Relaxed structures from a DFT study of Mo on Al's site in Al7BN8 (Cm)

They can include metastable forms and reference structures, such as a clean host or a free molecule. Learned potentials proposed many of the starting structures, and made any amorphous part.

A periodic cell (Al41B6MoN48, charge -2, atomic moments summing to 0.9 μB), relaxed in r2SCAN:
96
Lattice="9.7657 0 0.0055 4.8829 -9.1373 0.0027 -0.0177 0 -10.5579" pbc="T T T"
Mo 10.344 -9.135 -10.527
N 12.902 -6.151 -10.508
Al 5.011 -6.116 -10.524
N 8.019 -2.986 -10.509
Al 9.893 -3.022 -10.522
N 3.189 -0.002 -10.482
Al 9.653 0 -10.45
Al 7.411 -7.657 -9.625
N 5.537 -7.622 -9.635
N 10.4 -7.421 -9.561
Al 2.481 -4.641 -9.637
N 5.485 -4.57 -9.636
N 10.368 -4.568 -9.635
Al 7.364 -4.496 -9.632
N 5.516 -1.716 -9.566
Al 2.528 -1.484 -9.627
N 10.418 -1.516 -9.632
Al 12.334 -7.709 -9.507
Al 7.448 -1.427 -9.511
Al 4.874 -7.667 -7.882
Al 4.932 -4.61 -7.855
Al 9.816 -4.529 -7.853
Al 9.754 -1.471 -7.88
N 7.94 -7.75 -7.767
Al 9.85 -7.59 -7.81
N 3.02 -4.629 -7.796
N 7.907 -4.51 -7.792
Al 4.969 -1.549 -7.813
N 3.058 -1.389 -7.769
N 12.754 -7.284 -7.671
N 7.867 -1.853 -7.675
Al 7.45 0 -7.171
N 5.52 -6.129 -6.996
Al 7.358 -6.127 -6.973
N 10.56 -6.027 -6.977
B 12.212 -6.022 -6.961
N 5.678 -3.111 -6.978
B 7.328 -3.116 -6.963
Al 2.474 -3.011 -6.977
N 10.402 -3.008 -6.993
N 0.863 -0.001 -6.996
B 2.468 -0.001 -6.995
N 5.568 0 -7.02
N 12.745 -6.033 -5.358
N 7.863 -3.104 -5.361
N 3.012 -0.001 -5.379
Al 4.875 -6.103 -5.278
Al 4.99 -3.077 -5.251
Al 9.757 -3.034 -5.275
Al 0.124 0 -5.275
Al 4.911 0 -5.302
N 8.016 0 -5.337
N 7.999 -6.096 -5.233
Al 9.873 -6.06 -5.249
N 3.116 -3.041 -5.236
N 5.51 -7.6 -4.355
Al 7.382 -7.598 -4.356
N 10.381 -7.617 -4.394
Al 12.268 -7.634 -4.443
Al 2.498 -1.54 -4.359
N 5.499 -1.52 -4.397
Al 7.386 -1.504 -4.445
N 10.392 -1.536 -4.352
N 5.489 -4.609 -4.335
Al 7.37 -4.613 -4.33
Al 2.487 -4.525 -4.332
N 10.372 -4.527 -4.332
N 12.841 -7.714 -2.626
Al 4.982 -7.638 -2.574
Al 9.82 -7.591 -2.62
Al 4.959 -4.562 -2.562
Al 9.842 -4.574 -2.56
Al 4.937 -1.546 -2.623
Al 9.864 -1.5 -2.571
N 7.959 -1.424 -2.627
N 7.919 -7.496 -2.509
N 7.926 -4.687 -2.489
N 3.043 -4.452 -2.493
N 3.036 -1.644 -2.512
N 5.78 0.001 -1.977
B 7.387 -0.001 -1.927
N 5.713 -6.088 -1.73
B 7.342 -6.073 -1.689
N 10.435 -6.106 -1.716
Al 12.287 -6.139 -1.684
B 2.459 -3.065 -1.693
N 5.552 -3.031 -1.718
Al 7.403 -3 -1.685
N 10.596 -3.047 -1.727
N 0.655 0 -1.659
Al 2.522 -0.001 -1.627
N 12.621 -9.136 -0.402
N 7.867 -6.063 -0.123
N 2.984 -3.076 -0.127
Al 9.75 -6.043 -0.001
Al 4.866 -3.095 -0.002

A periodic cell (Al41B6MoN48, atomic moments summing to 0.9 μB), relaxed in r2SCAN:
96
Lattice="9.7657 0 0.0055 4.8829 -9.1373 0.0027 -0.0177 0 -10.5579" pbc="T T T"
Al 4.997 -6.118 -10.543
N 12.888 -6.101 -10.541
N 8.006 -3.048 -10.542
Al 9.88 -3.03 -10.541
N 3.13 -0.006 -10.491
Mo 5.341 -0.005 -10.506
Al 2.461 -4.616 -9.654
Al 7.344 -4.533 -9.65
N 5.469 -7.657 -9.638
Al 7.368 -7.661 -9.638
Al 12.247 -7.56 -9.602
N 10.361 -7.409 -9.567
N 5.47 -4.582 -9.644
N 10.353 -4.565 -9.642
N 5.48 -1.738 -9.57
Al 7.365 -1.588 -9.605
Al 2.485 -1.488 -9.64
N 10.35 -1.491 -9.635
Al 4.949 -7.608 -7.856
Al 4.936 -4.59 -7.867
Al 9.819 -4.558 -7.864
Al 9.831 -1.54 -7.853
N 7.894 -7.741 -7.783
Al 9.797 -7.601 -7.819
N 12.799 -7.487 -7.78
N 3.018 -4.701 -7.807
N 7.902 -4.448 -7.804
N 7.916 -1.662 -7.783
Al 4.916 -1.546 -7.822
N 3.013 -1.41 -7.786
N 5.527 -6.093 -6.995
Al 7.363 -6.09 -6.979
N 10.576 -6.077 -6.998
B 12.208 -6.085 -6.99
Al 2.48 -3.059 -6.981
N 5.693 -3.069 -7.001
B 7.325 -3.063 -6.992
N 10.409 -3.053 -6.992
N 0.809 -0.004 -7.017
B 2.435 -0.006 -6.996
N 5.518 -0.004 -7.015
Al 7.362 -0.006 -7.002
N 12.741 -6.089 -5.4
N 7.858 -3.06 -5.404
N 2.976 -0.006 -5.403
Al 4.873 -6.097 -5.281
N 8.009 -6.094 -5.254
Al 9.883 -6.082 -5.255
N 3.126 -3.054 -5.257
Al 5 -3.065 -5.257
Al 9.755 -3.05 -5.277
Al 0.117 -0.005 -5.267
Al 4.873 -0.005 -5.284
N 8.004 -0.005 -5.273
N 5.499 -7.596 -4.373
Al 7.375 -7.592 -4.371
N 10.374 -7.634 -4.378
Al 12.257 -7.645 -4.388
N 5.491 -4.605 -4.355
Al 7.371 -4.607 -4.363
Al 2.489 -4.542 -4.366
N 10.374 -4.542 -4.353
Al 2.491 -1.556 -4.374
N 10.381 -1.55 -4.369
N 5.492 -1.512 -4.38
Al 7.375 -1.504 -4.39
N 12.839 -7.739 -2.558
Al 4.983 -7.632 -2.595
Al 9.818 -7.599 -2.606
Al 4.954 -4.565 -2.584
Al 9.836 -4.581 -2.582
Al 4.935 -1.549 -2.608
Al 9.867 -1.516 -2.591
N 7.957 -1.41 -2.56
N 7.915 -7.499 -2.523
N 7.919 -4.695 -2.521
N 3.037 -4.454 -2.523
N 3.032 -1.651 -2.526
N 5.811 -0.005 -1.908
B 7.396 -0.005 -1.862
N 5.703 -6.095 -1.744
B 7.325 -6.089 -1.716
N 10.421 -6.103 -1.72
Al 12.268 -6.11 -1.707
B 2.444 -3.062 -1.719
N 10.587 -3.051 -1.742
N 5.539 -3.043 -1.722
Al 7.386 -3.039 -1.709
N 0.667 -0.005 -1.713
Al 2.529 -0.006 -1.663
N 7.789 -0.005 -0.166
N 7.835 -6.085 -0.13
N 2.954 -3.064 -0.132
Al 9.716 -6.03 -0.018
Al 4.834 -3.117 -0.02
Al 9.737 -0.005 -0.003

A periodic cell (Al41B6MoN48, charge +2, atomic moments summing to 0.9 μB), relaxed in r2SCAN:
96
Lattice="9.7657 0 0.0055 4.8829 -9.1373 0.0027 -0.0177 0 -10.5579" pbc="T T T"
Al 5.005 -6.1 -10.547
N 12.89 -6.082 -10.541
N 8.008 -3.065 -10.543
Al 9.888 -3.046 -10.544
N 3.165 -0.006 -10.523
Mo 5.147 -0.001 -10.526
N 5.465 -7.655 -9.639
Al 7.338 -7.624 -9.618
N 10.373 -7.506 -9.619
Al 12.328 -7.542 -9.608
Al 2.472 -4.605 -9.639
N 5.478 -4.56 -9.635
N 10.361 -4.586 -9.633
Al 7.355 -4.543 -9.636
N 5.493 -1.639 -9.623
Al 7.444 -1.606 -9.609
Al 2.455 -1.524 -9.621
N 10.346 -1.49 -9.635
Al 4.936 -4.597 -7.855
Al 9.82 -4.549 -7.852
N 7.913 -7.738 -7.806
Al 4.952 -7.611 -7.842
Al 9.809 -7.604 -7.788
N 12.796 -7.494 -7.789
N 3.022 -4.706 -7.802
N 7.906 -4.443 -7.799
N 7.913 -1.655 -7.79
Al 4.928 -1.542 -7.793
Al 9.834 -1.535 -7.838
N 3.031 -1.411 -7.809
N 5.535 -6.099 -6.994
Al 7.37 -6.084 -6.976
N 10.583 -6.082 -7.016
B 12.214 -6.079 -6.986
Al 2.487 -3.064 -6.978
N 5.7 -3.063 -7.019
B 7.33 -3.07 -6.988
N 10.417 -3.046 -6.992
N 0.822 -0.003 -7.017
B 2.439 -0.006 -6.987
N 5.534 -0.004 -7.017
Al 7.379 -0.006 -6.98
N 12.737 -6.092 -5.401
N 7.855 -3.057 -5.403
N 2.977 -0.005 -5.416
Al 4.87 -6.098 -5.28
N 8.017 -6.098 -5.257
Al 9.891 -6.081 -5.26
Al 5.009 -3.066 -5.261
N 3.135 -3.049 -5.26
Al 9.753 -3.049 -5.276
Al 0.121 -0.004 -5.26
Al 4.874 -0.005 -5.286
N 8.012 -0.005 -5.261
N 5.489 -7.595 -4.36
Al 7.364 -7.588 -4.386
N 10.38 -7.642 -4.379
Al 12.263 -7.648 -4.382
N 5.493 -4.605 -4.361
Al 7.373 -4.61 -4.37
Al 2.49 -4.539 -4.373
N 10.377 -4.542 -4.359
Al 2.48 -1.56 -4.389
N 10.372 -1.55 -4.358
N 5.497 -1.505 -4.38
Al 7.381 -1.5 -4.383
Al 4.965 -7.629 -2.587
Al 9.802 -7.561 -2.639
Al 4.953 -4.571 -2.595
Al 9.835 -4.575 -2.593
Al 4.918 -1.586 -2.64
Al 9.85 -1.519 -2.585
N 12.809 -7.76 -2.522
N 7.909 -7.498 -2.525
N 7.916 -4.704 -2.518
N 3.034 -4.446 -2.522
N 3.025 -1.651 -2.528
N 7.929 -1.389 -2.524
N 5.744 -0.005 -1.832
B 7.395 -0.006 -1.807
N 5.704 -6.094 -1.743
B 7.322 -6.086 -1.732
N 10.419 -6.101 -1.723
Al 12.266 -6.097 -1.709
B 2.44 -3.064 -1.735
Al 7.382 -3.051 -1.711
N 10.587 -3.052 -1.739
N 5.537 -3.045 -1.725
N 0.655 -0.005 -1.701
Al 2.493 -0.006 -1.735
N 7.849 -6.104 -0.117
N 2.967 -3.045 -0.121
N 7.771 -0.005 -0.103
Al 9.726 -6.012 -0.035
Al 4.843 -3.133 -0.037
Al 9.737 -0.003 0.004

A periodic cell (Al41B6MoN48, charge +3), relaxed in r2SCAN:
96
Lattice="9.7657 0 0.0055 4.8829 -9.1373 0.0027 -0.0177 0 -10.5579" pbc="T T T"
Al 9.991 -9.134 -10.55
N 8.023 -9.128 -10.526
N 12.889 -6.078 -10.531
N 8.001 -3.011 -10.537
Al 9.875 -3.026 -10.533
N 10.381 -7.566 -9.664
Mo 7.429 -7.545 -9.668
N 5.525 -7.614 -9.623
Al 12.268 -7.572 -9.647
Al 2.481 -4.588 -9.627
N 10.359 -4.566 -9.616
N 5.49 -4.525 -9.628
Al 7.353 -4.425 -9.59
Al 2.448 -1.532 -9.595
N 5.45 -1.533 -9.617
Al 7.344 -1.536 -9.629
N 10.354 -1.469 -9.614
N 8.064 -7.299 -8.02
Al 9.969 -7.538 -7.867
Al 4.934 -7.61 -7.769
N 12.806 -7.507 -7.807
N 3.029 -4.699 -7.791
Al 4.93 -4.558 -7.847
Al 9.819 -4.527 -7.838
N 7.902 -4.333 -7.777
N 7.875 -1.62 -7.791
Al 9.769 -1.556 -7.848
Al 4.935 -1.493 -7.831
N 2.981 -1.4 -7.734
N 10.375 -9.09 -7.005
Al 12.231 -9.128 -6.97
N 5.534 -6.079 -6.989
N 10.611 -6.038 -6.997
B 12.219 -6.038 -6.958
N 5.674 -3.023 -7.008
B 7.313 -2.998 -6.983
N 10.405 -3.03 -6.975
N 0.824 -0.049 -6.977
Al 7.35 -5.906 -6.947
Al 2.47 -3.107 -6.943
B 2.288 -0.412 -6.758
N 12.731 -6.083 -5.392
N 7.838 -3.025 -5.39
N 2.93 -0.06 -5.414
N 12.862 -9.129 -5.25
Al 4.857 -6.078 -5.262
N 8.005 -6.085 -5.265
Al 9.734 -3.037 -5.258
Al 4.857 -0.002 -5.282
Al 9.883 -6.076 -5.249
N 3.114 -3.056 -5.235
Al 4.991 -3.039 -5.249
Al 0.069 -0.007 -5.209
N 5.472 -7.588 -4.363
Al 7.338 -7.581 -4.409
N 10.337 -7.637 -4.367
Al 12.223 -7.639 -4.37
N 5.483 -4.585 -4.357
Al 7.358 -4.579 -4.373
Al 2.47 -4.539 -4.35
N 5.465 -1.487 -4.359
Al 7.344 -1.481 -4.36
N 10.357 -4.534 -4.348
Al 2.465 -1.607 -4.311
N 10.359 -1.546 -4.33
Al 4.923 -7.617 -2.593
Al 9.825 -7.586 -2.592
Al 9.826 -4.564 -2.58
Al 4.93 -4.525 -2.592
Al 4.948 -1.527 -2.581
Al 9.81 -1.507 -2.565
N 12.78 -7.735 -2.523
N 7.891 -7.469 -2.541
N 7.895 -4.7 -2.53
N 3.019 -4.426 -2.505
N 3.029 -1.645 -2.491
N 7.899 -1.379 -2.515
B 7.288 -6.064 -1.896
N 10.573 -9.121 -1.754
B 12.211 -9.126 -1.752
N 5.699 -6.079 -1.759
Al 2.474 0.001 -1.772
N 5.532 -9.116 -1.703
N 10.414 -6.077 -1.722
Al 12.258 -6.083 -1.71
B 2.432 -3.049 -1.709
N 5.527 -3.033 -1.707
Al 7.362 -3.031 -1.701
N 10.574 -3.033 -1.723
N 12.728 -9.124 -0.11
N 7.882 -6.029 -0.145
N 2.967 -3.028 -0.093
Al 4.988 -6.005 -0.022
Al 9.857 -6.043 -0.003
Al 4.866 -3.025 0.002
Al 9.718 -0.038 -0.022

A periodic cell (Al41B6MoN48, charge +2, atomic moments summing to 0.9 μB), relaxed in r2SCAN:
96
Lattice="9.7657 0 0.0055 4.8829 -9.1373 0.0027 -0.0177 0 -10.5579" pbc="T T T"
Al 5.085 -0.015 -10.553
Al 9.829 -6.061 -10.525
N 12.929 -6.098 -10.544
N 7.956 -5.996 -10.451
Al 9.892 -3.054 -10.529
N 8.016 -3.033 -10.537
N 5.497 -7.642 -9.637
Mo 7.49 -7.6 -9.583
N 10.399 -7.599 -9.648
Al 12.289 -7.587 -9.648
Al 2.518 -4.612 -9.638
N 10.411 -4.574 -9.608
N 5.495 -4.539 -9.638
Al 7.368 -4.454 -9.568
N 5.475 -1.554 -9.626
Al 2.471 -1.549 -9.63
Al 7.365 -1.549 -9.642
N 10.372 -1.494 -9.627
N 8.104 -7.395 -7.854
Al 4.953 -4.579 -7.856
Al 9.798 -1.572 -7.86
Al 4.966 -7.624 -7.813
Al 9.966 -7.565 -7.845
N 12.824 -7.511 -7.8
N 3.055 -4.713 -7.793
Al 9.84 -4.549 -7.843
N 7.919 -4.34 -7.756
N 7.903 -1.632 -7.8
Al 4.957 -1.505 -7.842
N 3.003 -1.42 -7.753
N 10.415 -9.122 -6.996
N 5.553 -6.095 -6.996
N 10.637 -6.054 -6.992
B 12.24 -6.063 -6.968
Al 7.381 -5.952 -6.958
Al 2.488 -3.118 -6.957
N 5.691 -3.036 -7.014
B 7.336 -3.016 -6.988
N 10.423 -3.047 -6.976
N 0.838 -0.067 -6.987
Al 7.377 -0.004 -6.978
B 2.321 -0.391 -6.795
N 12.749 -6.1 -5.389
N 7.855 -3.026 -5.391
N 2.951 -0.08 -5.418
Al 4.873 -6.096 -5.279
N 8.015 -6.086 -5.255
Al 9.892 -6.091 -5.256
Al 9.751 -3.052 -5.263
Al 5.001 -3.049 -5.261
Al 4.875 -0.018 -5.288
N 7.997 -0.007 -5.251
N 3.125 -3.072 -5.243
Al 0.087 -0.026 -5.227
Al 12.236 -7.653 -4.373
N 5.487 -7.607 -4.377
Al 7.353 -7.605 -4.449
N 10.349 -7.65 -4.365
Al 2.483 -4.558 -4.359
N 5.491 -4.596 -4.37
Al 7.365 -4.578 -4.405
N 5.479 -1.504 -4.36
Al 7.358 -1.494 -4.358
N 10.37 -4.551 -4.347
Al 2.476 -1.618 -4.323
N 10.37 -1.561 -4.335
Al 4.926 -7.652 -2.608
Al 9.837 -7.596 -2.587
N 7.888 -7.465 -2.574
N 7.892 -4.738 -2.555
Al 9.838 -4.596 -2.578
Al 4.93 -4.536 -2.606
Al 4.955 -1.541 -2.584
Al 9.823 -1.529 -2.566
N 12.789 -7.754 -2.528
N 3.027 -4.449 -2.515
N 3.036 -1.66 -2.509
N 7.911 -1.409 -2.517
B 7.241 -6.094 -2.108
N 5.727 -6.099 -1.808
Al 2.484 -0.009 -1.758
N 5.699 -0.001 -1.757
N 10.422 -6.098 -1.705
Al 12.268 -6.103 -1.702
B 2.446 -3.066 -1.713
N 5.537 -3.054 -1.718
Al 7.371 -3.061 -1.696
N 10.579 -3.058 -1.728
N 0.655 -0.001 -1.719
B 7.338 -0.009 -1.745
N 2.989 -3.057 -0.116
N 7.863 -0.005 -0.125
Al 5.056 -6.062 -0.02
Al 4.885 -3.046 -0.002
N 3.174 -0.057 -0.014
Al 9.747 -0.031 -0.012

A periodic cell (Al41B6MoN48, charge -2, atomic moments summing to 2.5 μB), relaxed in r2SCAN:
96
Lattice="9.7657 0 0.0055 4.8829 -9.1373 0.0027 -0.0177 0 -10.5579" pbc="T T T"
Al 4.989 -0.05 -10.553
Al 4.95 -6.115 -10.513
N 12.833 -6.11 -10.531
Al 4.87 -3.064 -10.542
N 7.996 -3.064 -10.523
Al 9.866 -3.054 -10.535
Al 9.739 -0.005 -10.539
N 5.414 -7.644 -9.623
N 10.264 -7.608 -9.642
Al 12.194 -7.595 -9.627
Al 2.468 -4.613 -9.637
N 5.467 -4.568 -9.645
Al 7.383 -4.647 -9.615
N 10.362 -4.59 -9.641
N 5.495 -1.568 -9.625
Al 7.368 -1.571 -9.639
Al 2.474 -1.511 -9.626
N 10.359 -1.509 -9.631
Mo 7.558 -7.466 -9.526
Al 4.957 -4.591 -7.858
Al 9.752 -4.594 -7.877
Al 9.814 -1.555 -7.851
Al 4.924 -1.52 -7.853
Al 4.951 -7.623 -7.844
Al 9.771 -7.62 -7.807
N 12.771 -7.495 -7.788
N 3.027 -4.729 -7.797
N 7.908 -1.593 -7.819
N 3.016 -1.468 -7.781
N 7.865 -4.29 -7.748
N 7.917 -7.931 -7.498
Al 7.407 -6.097 -7.118
Al 12.243 -9.136 -6.972
N 5.535 -6.104 -6.995
N 10.58 -6.099 -7.006
B 12.207 -6.108 -7
Al 2.474 -3.096 -6.982
N 10.401 -3.079 -7.003
N 5.662 -3.034 -7.016
B 7.335 -3 -7.007
N 0.785 -0.045 -6.983
N 5.527 -0.016 -6.979
B 2.437 -0.062 -6.916
N 7.838 -2.981 -5.478
N 12.756 -6.122 -5.397
Al 4.889 -6.11 -5.287
N 7.994 -6.072 -5.288
Al 9.867 -6.093 -5.262
N 3.124 -3.073 -5.256
Al 4.996 -3.053 -5.263
Al 9.732 -3.08 -5.282
N 2.947 -0.085 -5.298
Al 4.844 -0.028 -5.266
Al 0.094 -0.033 -5.248
N 7.987 -0.002 -5.239
Al 7.384 -4.522 -4.458
N 10.336 -7.65 -4.353
N 5.476 -7.616 -4.362
Al 7.356 -7.588 -4.409
Al 12.223 -7.65 -4.365
Al 2.525 -4.574 -4.374
N 5.493 -4.605 -4.37
N 10.442 -4.566 -4.401
Al 2.456 -1.619 -4.332
N 10.335 -1.585 -4.338
N 5.489 -1.517 -4.344
Al 7.37 -1.507 -4.345
N 8.081 -4.188 -2.839
Al 4.896 -7.686 -2.601
Al 9.803 -7.596 -2.569
Al 5.002 -4.586 -2.58
Al 9.842 -4.515 -2.639
Al 4.946 -1.554 -2.571
Al 9.791 -1.554 -2.562
N 12.768 -7.726 -2.526
N 7.862 -7.559 -2.534
N 3.074 -4.477 -2.523
N 3.035 -1.715 -2.524
N 7.884 -1.298 -2.484
N 10.401 -6.065 -1.752
N 10.567 -9.131 -1.744
B 12.203 -9.129 -1.734
N 5.665 -6.188 -1.742
Al 12.24 -6.086 -1.709
B 2.466 -3.056 -1.697
N 5.545 -3.061 -1.703
Al 7.396 -2.986 -1.711
N 10.629 -3.046 -1.716
Al 2.472 -0.089 -1.707
N 0.631 -0.035 -1.72
B 7.186 -6.477 -1.61
N 7.875 -5.921 -0.474
N 12.722 -9.13 -0.106
N 2.992 -3.084 -0.105
N 3.182 -0.155 -0.056
Al 9.717 -6.05 -0.025

A periodic cell (Al41B6MoN48, charge -3, atomic moments summing to 3 μB), relaxed in r2SCAN:
96
Lattice="9.7657 0 0.0055 4.8829 -9.1373 0.0027 -0.0177 0 -10.5579" pbc="T T T"
Al 4.868 -9.113 -10.541
Al 5.002 -6.082 -10.548
N 7.987 -3.057 -10.498
Al 4.863 -3.045 -10.539
Al 9.857 -3.03 -10.517
Al 4.992 -0.033 -10.544
Al 12.22 -7.576 -9.661
Al 2.485 -4.596 -9.669
N 5.429 -7.613 -9.627
N 10.285 -7.592 -9.637
Al 7.4 -4.644 -9.586
N 10.378 -4.565 -9.635
N 5.48 -4.54 -9.635
N 5.493 -1.554 -9.609
Al 7.367 -1.567 -9.608
Al 2.475 -1.472 -9.617
N 10.355 -1.484 -9.617
Mo 7.577 -7.427 -9.511
Al 4.961 -4.578 -7.855
Al 9.755 -4.585 -7.874
Al 4.961 -7.602 -7.849
Al 9.773 -7.602 -7.806
N 12.781 -7.488 -7.825
N 3.034 -4.702 -7.833
N 7.909 -1.589 -7.773
N 3.021 -1.459 -7.766
Al 4.928 -1.503 -7.838
Al 9.819 -1.537 -7.834
N 7.87 -4.264 -7.711
N 7.925 -7.934 -7.476
Al 7.413 -6.092 -7.118
N 10.421 -9.134 -6.971
Al 12.255 -9.097 -6.957
N 5.537 -6.087 -6.981
N 10.578 -6.08 -7.017
B 12.217 -6.087 -7.032
Al 2.479 -3.097 -6.972
N 10.403 -3.067 -6.991
N 5.669 -3.016 -6.993
B 7.335 -2.991 -6.974
N 0.788 -0.029 -6.975
B 2.453 -0.056 -6.897
N 12.734 -6.095 -5.52
N 7.854 -2.988 -5.378
Al 9.748 -9.136 -5.254
Al 4.855 -6.089 -5.268
N 8.005 -6.068 -5.302
Al 9.88 -6.084 -5.263
Al 9.753 -3.055 -5.27
Al 4.977 -3.032 -5.251
N 2.965 -0.084 -5.296
N 12.876 -9.1 -5.214
N 3.104 -3.089 -5.231
Al 0.1 -0.008 -5.237
N 5.495 -7.596 -4.368
Al 7.378 -7.582 -4.411
N 10.379 -7.628 -4.357
N 5.482 -4.573 -4.372
Al 7.36 -4.571 -4.433
N 10.392 -4.548 -4.357
Al 12.282 -7.557 -4.312
Al 2.523 -4.629 -4.317
Al 2.467 -1.607 -4.316
N 10.349 -1.56 -4.331
N 5.484 -1.496 -4.334
Al 7.365 -1.466 -4.33
Al 4.912 -7.594 -2.594
Al 9.838 -7.595 -2.579
N 7.922 -7.477 -2.582
Al 4.904 -4.563 -2.595
N 7.916 -4.635 -2.635
Al 9.835 -4.566 -2.586
Al 4.928 -1.537 -2.558
Al 9.817 -1.499 -2.55
N 12.778 -7.865 -2.451
N 3.008 -4.309 -2.451
N 3.015 -1.633 -2.505
N 7.908 -1.424 -2.488
N 5.688 -6.072 -1.769
Al 12.305 -6.086 -1.803
B 7.357 -6.031 -1.818
N 5.527 -9.11 -1.714
Al 7.372 -9.095 -1.706
N 10.449 -6.082 -1.735
N 5.531 -3.053 -1.707
Al 7.377 -3.079 -1.682
B 2.457 -3.008 -1.689
N 10.561 -3.022 -1.711
N 5.696 -0.012 -1.732
B 7.337 -0.03 -1.705
N 7.907 -5.902 -0.424
N 2.979 -3.032 -0.088
N 7.85 -0.018 -0.087
N 12.883 -6.091 -0.017
Al 9.742 -6.034 -0.018
N 3.185 -0.114 -0.049

A periodic cell (Al41B6MoN48, charge -1, atomic moments summing to 1.7 μB), relaxed in r2SCAN:
96
Lattice="9.7657 0 0.0055 4.8829 -9.1373 0.0027 -0.0177 0 -10.5579" pbc="T T T"
Al 4.961 -6.123 -10.513
N 12.843 -6.114 -10.532
Al 4.87 -3.072 -10.549
N 7.993 -3.07 -10.529
Al 9.865 -3.06 -10.541
Al 9.734 -0.008 -10.543
N 5.437 -7.653 -9.613
N 10.269 -7.622 -9.628
Al 12.201 -7.598 -9.63
Al 2.461 -4.617 -9.644
N 5.475 -4.576 -9.647
Al 7.374 -4.638 -9.649
N 10.347 -4.605 -9.643
N 5.485 -1.573 -9.632
Al 7.364 -1.577 -9.644
Al 2.472 -1.515 -9.647
N 10.362 -1.51 -9.637
Mo 7.582 -7.601 -9.46
Al 4.947 -4.588 -7.865
Al 9.781 -4.576 -7.871
Al 4.929 -1.518 -7.858
Al 9.817 -1.545 -7.857
Al 4.932 -7.614 -7.842
Al 9.82 -7.61 -7.792
N 12.765 -7.492 -7.789
N 3.023 -4.717 -7.805
N 7.88 -4.344 -7.773
N 7.908 -1.612 -7.822
N 3.015 -1.43 -7.795
N 7.927 -7.859 -7.498
N 5.534 -6.097 -6.994
Al 7.39 -6.05 -7.021
N 10.579 -6.084 -7.001
B 12.209 -6.097 -6.995
Al 2.478 -3.076 -6.99
N 10.405 -3.063 -7.005
N 5.669 -3.04 -7.025
B 7.332 -3.014 -7.013
N 0.789 -0.026 -6.988
N 5.527 -0.016 -6.978
Al 7.363 -0.006 -6.978
B 2.418 -0.039 -6.911
N 7.839 -2.999 -5.479
N 12.75 -6.115 -5.402
Al 4.879 -6.104 -5.283
N 7.997 -6.067 -5.255
Al 9.873 -6.085 -5.25
N 3.127 -3.066 -5.266
Al 4.998 -3.053 -5.267
Al 9.736 -3.074 -5.284
N 2.944 -0.067 -5.321
Al 4.846 -0.025 -5.265
Al 0.092 -0.027 -5.248
N 7.988 -0.002 -5.246
N 5.472 -7.61 -4.364
Al 7.349 -7.585 -4.395
N 10.336 -7.648 -4.356
Al 12.223 -7.649 -4.37
Al 2.521 -4.564 -4.376
N 5.489 -4.603 -4.368
N 10.435 -4.556 -4.393
Al 7.38 -4.522 -4.426
N 5.489 -1.516 -4.352
Al 7.369 -1.505 -4.356
Al 2.457 -1.612 -4.347
N 10.338 -1.578 -4.344
N 8.06 -4.255 -2.787
Al 4.893 -7.682 -2.604
Al 9.807 -7.595 -2.574
Al 4.994 -4.584 -2.579
Al 9.841 -4.522 -2.628
Al 4.948 -1.557 -2.58
Al 9.794 -1.55 -2.567
N 12.767 -7.729 -2.529
N 7.86 -7.548 -2.529
N 3.066 -4.474 -2.523
N 3.034 -1.708 -2.533
N 7.888 -1.308 -2.495
N 10.573 -9.133 -1.758
B 12.205 -9.13 -1.75
N 5.672 -6.185 -1.741
N 10.393 -6.072 -1.738
Al 12.236 -6.089 -1.708
B 2.461 -3.057 -1.711
N 5.542 -3.061 -1.706
Al 7.391 -2.986 -1.717
N 10.626 -3.044 -1.72
Al 2.464 -0.086 -1.737
N 0.629 -0.03 -1.721
B 7.184 -6.462 -1.616
N 7.845 -6.009 -0.396
N 12.72 -9.135 -0.107
N 2.99 -3.074 -0.109
N 3.188 -0.104 -0.082
Al 9.707 -6.08 -0.016
Al 5.038 -0.051 -0.011
